Relaxed surfaces of MoO3 (R3)

Miller indices refer to the conventional cell with roughly a = 10.6 Å, c = 13.3 Å. A slab's termination, or an adsorbate's site, needn't be the most stable one. Unless it was free, the lattice is the bulk crystal's, which may come from another functional.

A (10-11) slab (16 Mo and 48 O atoms), relaxed in r2SCAN with the first 28 atoms held:
64
Lattice="7.561 0 0 -0.123 7.56 0 0 0 29.7847" pbc="T T F"
O 5.393 0.132 12.727
O 1.54 3.827 12.735
Mo 5.668 5.981 12.729
O 7.418 6.027 12.713
O 3.691 2.204 12.789
Mo 1.936 5.535 12.778
Mo 2.037 1.803 13.225
O 3.637 5.499 13.202
O 2.082 0.054 13.271
O 7.478 1.769 13.291
Mo 5.77 2.165 13.27
O 5.805 3.916 13.271
O 1.41 5.503 14.849
O 5.668 6.081 14.849
O 5.296 1.809 14.924
O 2.006 2.201 14.936
O 3.494 6.088 16.486
O 1.45 0.107 16.563
O 7.342 2.262 16.577
O 5.157 3.962 16.553
Mo 1.427 5.548 16.598
Mo 5.244 6.088 16.551
O 5.715 0.189 17.004
Mo 1.436 1.815 16.96
Mo 5.252 2.272 17.007
O 1.883 3.901 17.007
O 7.271 5.551 16.969
O 3.56 1.819 17.082
O 1.541 5.544 7.15
O 5.7 5.919 7.14
O 1.915 0.123 8.835
O 5.603 3.774 8.808
Mo 1.621 5.5 8.814
Mo 5.44 5.955 8.787
O 7.476 1.914 8.92
O 3.663 5.726 8.903
O 5.63 0.196 9.101
O 1.817 3.704 9.103
O 7.448 5.725 9.263
Mo 1.603 1.746 9.434
O 3.695 1.977 9.361
Mo 5.457 2.149 9.458
O 1.499 1.608 11.143
O 5.804 2.294 11.134
O 5.354 5.558 11.064
O 1.992 5.901 11.076
O 1.404 1.79 18.699
O 5.614 2.361 18.71
O 5.208 5.658 18.658
O 1.896 6.042 18.651
Mo 1.804 5.759 20.347
Mo 5.507 5.936 20.33
O 3.513 1.999 20.484
O 1.63 4.018 20.541
O 7.265 5.79 20.543
O 5.489 0.117 20.556
O 7.293 2.142 20.858
O 3.48 5.911 20.91
O 1.58 0.054 21.003
Mo 1.785 1.872 20.964
Mo 5.515 2.263 21
O 5.303 4.086 21.029
O 5.255 1.89 22.607
O 1.856 2.225 22.593

A (11-23) slab (32 Mo and 96 O atoms), relaxed in r2SCAN with the first 50 atoms held:
128
Lattice="7.561 0 0 -0.123 16.7961 0 0 0 27.7587" pbc="T T F"
Mo 1.436 7.332 11.385
O 5.668 12.092 11.42
Mo 1.914 15.754 11.447
O 3.56 7.281 11.496
O 7.355 15.693 11.49
Mo 5.252 7.719 11.632
Mo 5.647 16.056 11.65
O 1.54 0.985 11.92
O 5.157 9.433 11.988
O 5.805 0.824 12.439
O 1.883 9.174 12.366
Mo 1.936 2.491 12.726
Mo 1.427 10.828 12.742
Mo 5.668 2.912 12.884
O 7.418 2.96 12.89
O 1.408 6.512 12.932
Mo 5.244 11.332 12.942
O 3.494 11.361 12.885
O 5.173 14.995 12.967
O 3.637 2.269 13.089
O 7.271 10.665 13.075
O 5.677 7.047 13.194
O 1.883 15.339 13.153
O 5.27 4.44 13.653
O 1.327 12.737 13.664
O 1.959 4.126 14.103
O 5.592 12.612 14.095
O 1.41 1.53 14.562
O 3.568 6.263 14.64
O 5.171 9.994 14.603
O 7.219 14.655 14.647
O 5.668 2.047 14.822
Mo 1.914 5.709 14.849
O 1.876 10.365 14.783
Mo 1.313 14.084 14.787
O 7.355 5.648 14.892
O 3.437 14.033 14.898
Mo 5.129 14.47 15.035
Mo 5.647 6.011 15.052
O 1.417 7.736 15.323
O 5.034 16.184 15.39
O 5.682 7.575 15.841
O 1.76 15.926 15.768
Mo 1.427 0.783 16.144
Mo 1.813 9.242 16.129
O 3.494 1.316 16.287
Mo 5.244 1.287 16.345
Mo 5.545 9.663 16.287
O 7.295 9.711 16.292
O 1.285 13.263 16.334
O 1.421 0.264 6.707
O 1.348 8.516 6.999
O 6.573 0.718 7.092
O 6.482 9.048 7.106
O 3.755 9.736 7.591
O 1.485 4.945 7.683
O 5.332 13.322 7.836
O 3.856 0.312 7.956
O 2.113 13.821 8.009
O 5.634 5.591 8.067
Mo 2.062 0.646 8.198
Mo 2.027 9.477 8.18
Mo 5.511 1.095 8.336
O 1.315 11.152 8.314
O 5.387 2.849 8.442
Mo 5.447 9.481 8.352
O 1.833 2.387 8.666
O 5.991 10.983 9.072
Mo 1.553 4.276 9.207
Mo 1.925 12.766 9.29
O 3.536 4.51 9.426
Mo 5.354 4.679 9.445
Mo 5.702 13.047 9.451
O -0.078 13.164 9.508
O 1.329 16.376 9.456
O 7.393 4.066 9.59
O 5.353 8.2 9.556
O 3.592 12.28 9.606
O 1.972 8.642 9.718
O 6.058 0.382 9.829
O 1.477 6.002 10.214
O 5.216 14.578 10.24
O 5.651 5.858 10.733
O 2.037 14.131 10.73
O 1.414 11.527 11.148
O 5.306 3.211 11.209
O 7.353 7.894 11.232
O 3.54 16.364 11.188
O 1.969 3.553 11.353
O 5.201 5.01 16.41
O 7.264 0.594 16.52
O 1.875 5.315 16.541
O 3.522 9.03 16.524
O 5.523 13.854 16.616
O 1.323 2.677 17.048
O 5.133 11.209 17.057
O 5.646 2.581 17.505
O 1.73 10.774 17.561
O 1.2 8.099 17.824
O 5.092 0.021 18.088
O 3.416 12.932 18.094
O 2.035 0.359 18.173
O 7.21 4.638 18.21
Mo 1.323 3.938 18.297
O 3.48 3.94 18.291
O 5.566 8.867 18.339
Mo 1.706 12.376 18.329
O 7.117 12.453 18.349
Mo 5.194 4.218 18.531
Mo 5.366 12.577 18.51
O 1.166 14.409 18.624
O 4.978 6.102 19.113
O 1.971 5.684 19.292
Mo 1.435 7.365 19.387
Mo 1.332 15.986 19.361
O 5.305 14.288 19.509
Mo 5.466 16.1 19.606
O 1.262 3.023 19.7
Mo 5.616 7.712 19.663
O 5.06 11.534 19.776
O 5.482 3.554 20.037
O 1.674 12.024 19.967
O 7.213 16.557 19.974
O 2.563 8.286 20.219
O 7.345 7.439 20.268
O 2.378 15.834 20.663
O 4.775 0.007 20.882
O 4.891 8.309 21.042

A (3-1-21) slab (32 Mo and 96 O atoms), relaxed in r2SCAN with the first 56 atoms held:
128
Lattice="7.561 0 0 -0.3689 17.0126 0 0 0 28.4496" pbc="T T F"
O 5.791 2.016 11.54
O 1.876 10.443 11.581
O 1.533 1.497 11.797
Mo 5.252 6.335 11.806
O 5.171 10.076 11.769
Mo 5.524 14.818 11.866
Mo 1.436 5.904 11.967
Mo 1.791 14.474 11.986
O 3.56 5.962 12.075
O 7.232 14.472 12.06
O 5.147 12.756 12.283
O 1.45 4.198 12.371
O 5.715 4.467 12.729
O 1.836 12.928 12.804
O 3.617 2.749 13.004
Mo 5.545 11.224 13.044
O 7.295 11.258 13.009
Mo 5.367 2.778 13.061
Mo 1.55 2.315 13.344
O 5.677 7.18 13.282
Mo 1.813 10.845 13.286
O 1.76 15.591 13.342
O 5.05 15.235 13.505
O 1.408 6.65 13.552
O 7.394 2.483 13.675
O 3.514 11.002 13.682
O 5.28 0.874 14.008
O 1.417 9.297 14.007
O 2.006 1.021 14.441
O 5.682 9.615 14.448
O 3.568 7.867 14.776
O 7.096 16.375 14.785
O 1.999 3.67 14.94
O 5.545 12.255 14.899
O 5.294 3.303 15.129
Mo 5.647 8.046 15.225
O 1.287 11.737 15.156
Mo 5.006 16.574 15.166
Mo 1.914 7.701 15.345
Mo 1.19 16.144 15.326
O 7.355 7.7 15.419
O 3.314 16.202 15.434
O 5.27 5.983 15.642
O 1.204 14.438 15.73
O 5.469 14.707 16.088
O 1.959 6.155 16.163
Mo 5.668 4.451 16.404
O 7.418 4.485 16.368
O 3.371 12.989 16.363
Mo 5.121 13.018 16.42
O 5.8 0.407 16.641
Mo 1.936 4.073 16.645
O 1.883 8.818 16.701
Mo 1.304 12.555 16.703
O 5.173 8.462 16.864
O 1.162 16.89 16.911
O 5.738 13.331 7.104
O 5.061 4.935 7.28
O 2.581 4.435 7.4
O 0.662 13.155 7.557
O 5.594 8.648 8.114
O 2.095 0.111 8.222
O -0.085 4.244 8.429
O 5.148 16.661 8.417
O 1.409 8.011 8.516
O 3.376 12.939 8.468
Mo 5.661 4.158 8.63
Mo 5.201 12.905 8.625
O 5.211 2.395 8.708
Mo 1.733 4.18 8.823
O 1.366 10.775 8.838
Mo 1.593 12.522 8.802
O 5.684 11.22 9.116
O 2.128 2.591 9.447
O 7.496 1 9.63
Mo 5.298 9.343 9.602
O 3.53 9.46 9.623
Mo 5.751 0.749 9.652
Mo 2.053 0.516 9.848
O 5.71 14.067 9.833
Mo 1.44 8.964 9.895
O 2.104 5.44 9.999
O 5.175 4.997 10.085
O 7.234 9.234 10.215
O 3.793 0.669 10.265
O 1.161 13.314 10.299
O 5.158 7.639 10.613
O 1.28 15.984 10.641
O 5.571 16.414 11.096
O 1.87 7.785 11.15
O 7.323 6.092 11.398
O 3.463 14.61 11.387
O 7.169 12.738 17.019
O 3.619 4.245 17.06
O 5.09 11.136 17.311
O 1.498 2.525 17.388
O 1.738 11.247 17.82
O 5.734 2.974 17.87
O 5.751 5.705 18.099
O 3.573 1.121 18.233
O 7.281 9.548 18.295
O 5.192 13.501 18.475
O 1.718 13.847 18.494
Mo 5.693 1.365 18.629
Mo 5.163 9.926 18.597
O 1.469 4.868 18.712
O 7.434 0.953 18.778
Mo 1.899 1.102 18.785
O 3.412 9.504 18.82
O 4.811 16.321 18.817
Mo 1.403 9.538 18.857
O 1.441 7.679 19.547
O 5.566 8.142 19.611
Mo 5.125 14.818 19.634
Mo 5.466 6.395 19.658
O 1.525 16.428 19.804
O 5.505 10.872 19.94
Mo 1.849 14.638 20.049
O 1.953 2.159 20.075
Mo 1.212 5.933 20.082
O 5.282 1.679 20.228
O 3.913 5.925 20.156
O 1.264 10.31 20.327
O 6.573 15.006 20.479
O 6.97 5.803 20.615
O 3.6 14.516 20.692
O 1.042 13.793 21.244
O 1.902 5.411 21.514

A (11-20) slab (16 Mo and 48 O atoms), relaxed in r2SCAN with the first 27 atoms held:
64
Lattice="7.561 0 0 0.246 10.7767 0 0 0 27.8582" pbc="T T F"
O 0.219 8.098 11.749
Mo 1.77 2.661 11.798
O 7.581 2.682 11.841
O 5.479 4.205 12.557
O 2.265 6.616 12.61
O 5.678 9.568 12.593
O 2.144 1.173 12.651
O 5.439 1.463 12.945
O 5.555 6.903 12.876
O 2.168 3.879 12.999
O 2.404 9.293 12.959
O 7.644 5.441 13.745
Mo 5.524 5.42 13.816
O 0.29 10.717 13.777
Mo 1.791 5.709 14.038
Mo 6.134 10.454 14.038
O 3.87 5.4 14.408
Mo 2.071 0.029 14.452
O 4.067 10.761 14.497
O 6.03 3.861 15.193
O 1.723 1.531 15.294
O 1.756 6.958 15.265
O 6.151 9.196 15.254
O 5.988 1.163 15.55
O 1.761 4.281 15.615
O 6.021 6.519 15.585
O 1.893 9.608 15.66
O 2.802 4.819 7.742
O 4.932 5.991 7.916
O 7.647 5.248 8.137
Mo 1.747 5.152 8.997
Mo 6.01 5.344 9.019
O 5.549 3.798 9.705
O 6.263 9.145 9.809
O 2.086 6.646 9.855
O 1.674 3.725 10.08
O 5.969 1.188 10.306
O 1.896 9.552 10.283
O 6.206 6.458 10.39
O 3.67 2.458 11.062
O 4.079 8.126 11.063
Mo 6.11 8.248 11.208
Mo 5.431 2.333 11.403
Mo 2.344 8.407 11.43
Mo 5.933 2.64 16.431
O 3.884 7.997 16.484
O 3.964 2.966 16.56
Mo 2.167 3.069 16.827
Mo 5.63 7.705 16.831
Mo 1.929 7.86 17.043
O 7.551 2.753 17.125
O 7.74 8.097 17.152
O 5.549 9.611 17.836
O 2.29 1.192 17.887
O 2.169 6.459 17.91
O 5.366 1.75 18.276
O 2.089 3.846 18.303
O 5.592 6.814 18.253
O 2.448 9.119 18.485
Mo 5.707 0.137 18.938
Mo 1.779 0.003 19.062
O 7.526 0.072 19.304
O 5.169 10.688 20.402
O 2.428 0.343 20.564
